Relaxed structures from a DFT study of a free-standing 0.45 nm diameter [100] nanowire of Cu (Fm-3m); 5 atoms per repeat

They can include metastable forms, forms that only their symmetry keeps from distorting, and reference structures, such as a clean host or a free molecule. Many lattices were held, and may come from another functional.

A wire (5 Cu atoms), relaxed in PBEsol:
5
Lattice="3.5756 0 0 0 15.5 0 0 -7.75 13.4234" pbc="T F F"
Cu 1.788 4.22 5.35
Cu 0 5.511 6.453
Cu 0 3.178 6.565
Cu 1.788 2.033 7.474
Cu 1.788 4.433 7.716

A wire (5 Cu atoms), relaxed in r2SCAN:
5
Lattice="3.5756 0 0 0 15.5 0 0 -7.75 13.4234" pbc="T F F"
Cu 1.788 4.227 5.345
Cu 0 5.519 6.445
Cu 0 3.174 6.564
Cu 1.788 2.026 7.484
Cu 1.788 4.429 7.722
